Relaxed structures from a DFT study of SF6 adsorbed on bare bixbyite In2O3(111)

They can include metastable forms and reference structures, such as a clean host or a free molecule. Learned potentials proposed many of the starting structures, and made any amorphous part.

A slab (F6In48O72S), relaxed in r2SCAN+rVV10 with the first 40 atoms held:
127
Lattice="14.3236 0 0 -7.1618 12.4046 0 0 0 29" pbc="T T F"
O -0.072 6.263 5
O 1.769 9.211 5
O -1.705 9.331 5
O 3.417 6.011 5.369
O -3.668 6.436 5.37
O 0.243 12.359 5.369
O 10.505 0.03 5.508
O 8.788 2.981 5.468
O 1.933 3.287 5.507
O 5.347 3.3 5.468
O 7.343 6.12 5.468
O 9.039 9.083 5.508
In -0.003 8.268 5.784
In 6.966 1.944 5.857
In 9.152 5.06 5.857
In 5.36 5.396 5.857
In -1.804 5.543 5.966
In 3.259 8.071 5.965
In -1.462 11.191 5.966
In 10.611 2.016 6.104
In 3.6 2.203 6.105
In 1.517 5.307 6.093
In 7.268 8.181 6.105
In -3.327 8.433 6.094
In 1.802 11.065 6.093
In 0.326 2.225 6.333
In -5.4 11.005 6.333
In 5.066 11.575 6.333
O 1.904 0.682 6.372
O 12.775 1.308 6.37
O 6.798 10.41 6.373
O 5.116 0.781 6.595
O 11.085 4.04 6.595
O 5.277 7.579 6.595
O -0.346 4.232 6.854
O 3.665 9.989 6.854
O -3.326 10.585 6.854
O 1.596 7.308 7.069
O -1.633 7.364 7.07
O 0.03 10.133 7.069
O 7.217 2.2 7.957
O 5.453 5.051 7.959
O 8.807 5.156 7.957
O 10.518 1.816 8.232
O 3.471 2.384 8.235
O 7.489 8.202 8.235
O 1.929 4.865 8.371
O -3.915 8.297 8.37
O 1.977 11.642 8.366
O 0.308 1.987 8.468
O -5.598 11.138 8.469
O 5.28 11.68 8.468
In 2.045 0.824 8.831
In 5.348 1.288 8.755
In 12.581 1.36 8.831
In 10.528 3.989 8.754
In 5.601 7.125 8.754
In 6.849 10.217 8.829
In -0.003 4.133 8.975
In 7.159 4.136 8.973
In -3.583 10.336 8.975
In 3.577 10.336 8.975
In 1.737 6.907 9.117
In -2.05 7.443 9.118
In 0.307 10.454 9.119
In 8.716 1.145 9.184
In 3.791 4.279 9.192
In 8.97 6.979 9.192
O -0.313 6.28 9.483
O 1.877 8.991 9.482
O -1.57 9.532 9.48
O -1.936 3.401 9.58
O 5.179 9.029 9.578
O -3.253 12.376 9.579
O 6.827 0.064 9.709
O 10.849 5.884 9.714
O 3.801 6.451 9.712
O 5.513 3.114 9.989
O 8.865 3.226 9.984
O 7.099 6.071 9.989
O 1.628 0.901 10.881
O 12.722 0.959 10.881
O 7.125 10.54 10.881
O 0.34 4.034 11.097
O -3.839 10.088 11.097
O 3.49 10.68 11.097
O 9.047 0.7 11.321
O 3.236 4.223 11.353
O 9.202 7.487 11.352
In -0.331 6.042 11.617
O 1.543 6.959 11.587
O -1.908 7.586 11.583
In 2.092 9.095 11.618
In -1.763 9.669 11.614
O 0.361 10.264 11.567
In 7.064 0.081 11.84
In 10.719 6.065 11.842
In 3.71 6.246 11.841
In -1.525 2.958 11.857
In 5.354 9.606 11.855
In -3.837 12.238 11.856
In 11.053 0.194 11.978
In 1.798 2.723 11.983
In 8.62 9.481 11.982
In 8.961 2.87 12.082
In 5.17 3.201 12.09
In 7.354 6.323 12.09
In 7.156 12.402 12.165
O -1.939 4.979 12.443
O 3.821 8.229 12.434
O -1.878 11.591 12.442
O 6.98 2.141 12.483
O 8.973 4.967 12.481
O 5.534 5.281 12.481
O 3.663 1.831 12.583
O 10.9 2.252 12.587
O 6.916 8.313 12.584
O 0.066 2.003 12.951
O -5.463 11.341 12.95
O 5.381 11.46 12.953
F 1.848 12.09 14.052
F 2.299 9.924 14.379
F 0.289 10.735 14.88
S 1.762 11.095 15.308
F 3.23 11.461 15.682
F 1.222 12.267 16.19
F 1.669 10.103 16.512

A slab (F6In48O72S), relaxed in r2SCAN+rVV10 with the first 40 atoms held:
127
Lattice="14.3236 0 0 -7.1618 12.4046 0 0 0 29" pbc="T T F"
O -0.072 6.263 5
O 1.769 9.211 5
O -1.705 9.331 5
O 3.417 6.011 5.369
O -3.668 6.436 5.37
O 0.243 12.359 5.369
O 10.505 0.03 5.508
O 8.788 2.981 5.468
O 1.933 3.287 5.507
O 5.347 3.3 5.468
O 7.343 6.12 5.468
O 9.039 9.083 5.508
In -0.003 8.268 5.784
In 6.966 1.944 5.857
In 9.152 5.06 5.857
In 5.36 5.396 5.857
In -1.804 5.543 5.966
In 3.259 8.071 5.965
In -1.462 11.191 5.966
In 10.611 2.016 6.104
In 3.6 2.203 6.105
In 1.517 5.307 6.093
In 7.268 8.181 6.105
In -3.327 8.433 6.094
In 1.802 11.065 6.093
In 0.326 2.225 6.333
In -5.4 11.005 6.333
In 5.066 11.575 6.333
O 1.904 0.682 6.372
O 12.775 1.308 6.37
O 6.798 10.41 6.373
O 5.116 0.781 6.595
O 11.085 4.04 6.595
O 5.277 7.579 6.595
O -0.346 4.232 6.854
O 3.665 9.989 6.854
O -3.326 10.585 6.854
O 1.596 7.308 7.069
O -1.633 7.364 7.07
O 0.03 10.133 7.069
O 7.218 2.197 7.959
O 5.451 5.049 7.958
O 8.804 5.15 7.957
O 10.517 1.814 8.235
O 3.471 2.384 8.234
O 7.488 8.201 8.234
O 1.931 4.865 8.369
O -3.914 8.296 8.368
O 1.978 11.643 8.372
O 0.309 1.987 8.468
O -5.598 11.138 8.468
O 5.28 11.679 8.468
In 2.045 0.824 8.828
In 5.348 1.289 8.755
In 12.582 1.359 8.831
In 10.528 3.986 8.755
In 5.601 7.123 8.754
In 6.85 10.216 8.829
In -0.002 4.133 8.973
In 7.157 4.133 8.973
In -3.583 10.335 8.974
In 3.578 10.335 8.975
In 1.737 6.907 9.117
In -2.049 7.443 9.121
In 0.306 10.456 9.118
In 8.716 1.144 9.194
In 3.791 4.279 9.192
In 8.97 6.976 9.187
O -0.31 6.276 9.475
O 1.874 8.993 9.483
O -1.568 9.539 9.479
O -1.935 3.4 9.58
O 5.179 9.028 9.579
O -3.252 12.376 9.579
O 6.83 0.067 9.715
O 10.846 5.878 9.709
O 3.8 6.454 9.714
O 5.511 3.114 9.989
O 8.864 3.216 9.989
O 7.095 6.066 9.986
O 1.628 0.904 10.879
O 12.723 0.96 10.881
O 7.126 10.54 10.879
O 0.34 4.035 11.096
O -3.839 10.088 11.096
O 3.492 10.682 11.096
O 9.194 7.486 11.333
O 9.041 0.689 11.355
O 3.234 4.226 11.353
O -1.91 7.58 11.54
In -0.333 6.042 11.61
O 1.543 6.959 11.581
In 2.09 9.097 11.617
In -1.766 9.665 11.617
O 0.357 10.261 11.586
In 7.05 0.086 11.844
In 10.718 6.073 11.839
In 3.707 6.251 11.842
In -1.524 2.964 11.856
In 5.356 9.606 11.856
In -3.84 12.24 11.851
In 11.06 0.196 11.982
In 1.798 2.725 11.982
In 8.622 9.479 11.978
In 8.959 2.875 12.09
In 5.165 3.207 12.09
In 7.353 6.326 12.085
In 14.321 -0.001 12.162
O -1.94 4.986 12.445
O 3.815 8.237 12.442
O -1.885 11.592 12.441
O 6.975 2.149 12.483
O 8.973 4.973 12.483
O 5.531 5.288 12.481
O 3.661 1.832 12.584
O 10.901 2.258 12.582
O 6.918 8.315 12.586
O 0.066 2.005 12.95
O -5.463 11.341 12.949
O 5.388 11.461 12.95
F -3.899 8.355 13.948
F -1.8 8.993 14.397
F -3.513 10.227 15.09
S -3.1 8.739 15.286
F -2.678 7.232 15.426
F -4.387 8.467 16.128
F -2.29 9.1 16.573
